Relaxed point defects in PbI2 (P63mc)

Each is one defect in a periodic cell, named by the atoms that it adds and removes. Nearby atoms may have rearranged, and its site needn't be the most stable one. Unless it was free, the lattice is the bulk crystal's, which may come from another functional.

One interstitial H atom (HI36Pb18, charge +1), relaxed in r2SCAN+rVV10:
55
Lattice="13.6807 0 0 6.8403 11.8478 0 0 0 14.1344" pbc="T T T"
Pb 9.062 2.536 0.018
Pb 4.568 2.624 0.016
Pb 11.442 6.653 0.025
Pb 9.117 10.497 0.034
Pb 13.71 10.497 0.047
Pb 18.252 10.484 0.014
I 2.293 3.914 1.878
I 6.828 3.928 1.892
I 4.578 7.859 1.898
I 9.115 7.884 1.908
I 13.729 7.903 1.919
I 6.857 11.831 1.882
I 11.414 11.829 1.885
I 15.956 11.785 1.924
I 11.5 3.874 2.061
H 12.544 3.265 3.565
I 13.585 2.669 5.033
I 4.561 2.612 5.188
I 9.076 2.613 5.182
I 6.817 6.556 5.199
I 11.377 6.572 5.188
I 15.944 6.568 5.197
I 9.12 10.494 5.18
I 13.66 10.513 5.212
I 18.219 10.499 5.186
Pb 11.37 9.169 7.048
Pb 2.36 1.237 7.1
Pb 6.836 1.317 7.056
Pb 11.305 1.26 7.102
Pb 4.548 5.252 7.086
Pb 9.085 5.251 7.096
Pb 13.656 5.333 7.125
Pb 6.821 9.18 7.075
Pb 15.96 9.191 7.062
I 13.668 0.005 8.917
I 11.399 3.915 8.941
I 15.923 3.903 8.934
I 4.498 0.002 8.954
I 6.829 3.931 8.969
I 9.108 7.871 8.964
I 13.666 7.879 8.972
I 18.229 7.881 8.961
I 15.958 11.841 8.973
I 2.306 1.28 12.232
I 4.568 5.244 12.249
I 6.911 1.31 12.271
I 11.392 1.301 12.285
I 9.188 5.218 12.328
I 13.67 5.252 12.284
I 11.418 9.136 12.28
I 6.85 9.211 12.259
I 15.973 9.198 12.263
Pb 13.761 2.564 14.059
Pb 6.849 6.561 14.13
Pb 15.992 6.566 14.131

One interstitial H atom (HI36Pb18, charge -1), loosely relaxed in r2SCAN+rVV10:
55
Lattice="13.6807 0 0 6.8403 11.8478 0 0 0 14.1344" pbc="T T T"
Pb 4.585 2.646 0.01
Pb 9.096 2.648 0.01
Pb 13.682 2.635 0.025
Pb 6.841 6.551 0.012
Pb 9.122 10.53 0.022
Pb 18.239 10.53 0.026
I -0.001 -0.001 1.918
I 4.588 0.01 1.866
I 9.088 0.013 1.867
I 6.839 3.948 1.919
I 2.308 3.969 1.866
I 11.377 3.966 1.869
I 4.555 7.864 1.867
I 9.123 7.872 1.869
I 13.685 7.892 1.874
I 13.697 2.925 5.036
I 9.38 10.393 5.043
I 17.981 10.376 5.043
I 4.5 2.596 5.237
I 9.174 2.596 5.23
I 11.401 6.583 5.202
I 15.949 6.587 5.2
I 6.835 6.652 5.231
I 13.677 10.512 5.2
H 13.677 0.01 6.371
Pb 1.913 1.098 6.915
Pb 11.78 1.092 6.897
Pb 6.84 9.631 6.923
Pb 6.843 1.311 7.045
Pb 4.559 5.262 7.046
Pb 9.119 5.257 7.047
Pb 13.679 5.296 7.144
Pb 11.425 9.199 7.148
Pb 15.931 9.199 7.15
I 4.475 0.029 8.882
I 9.227 0.037 8.87
I 11.425 3.839 8.868
I 2.259 3.856 8.877
I 6.839 3.937 8.945
I 4.645 7.964 8.874
I 9.038 7.964 8.876
I 13.68 7.899 9.071
I 6.837 11.844 9.346
I 6.843 1.31 12.245
I 4.559 5.269 12.24
I 9.13 5.273 12.241
I 2.308 1.335 12.312
I 11.375 1.335 12.313
I 13.682 5.244 12.26
I 6.84 9.179 12.317
I 11.38 9.228 12.255
I 15.99 9.232 12.256
Pb 11.401 6.582 14.123
Pb 15.961 6.583 14.118
Pb 13.681 10.526 14.12
